Relaxed surfaces of YLa2C2 (P-3m1)

Miller indices refer to the conventional cell with roughly a = 3.8 Å, c = 9.3 Å. A slab's termination, or an adsorbate's site, needn't be the most stable one. Unless it was free, the lattice is the bulk crystal's, which may come from another functional.

A (0001) slab (4 C, 4 La and 2 Y atoms), relaxed in r2SCAN:
10
Lattice="3.7138 0 0 -1.8569 3.2163 0 0 0 31.3475" pbc="T T F"
La 1.857 1.072 7.841
C 0 2.144 9.093
Y 0 0 10.707
C 1.857 1.072 12.242
La 0 2.144 13.55
La 1.857 1.072 17.797
C 0 2.144 19.106
Y 0 0 20.64
C 1.857 1.072 22.254
La 0 2.144 23.507
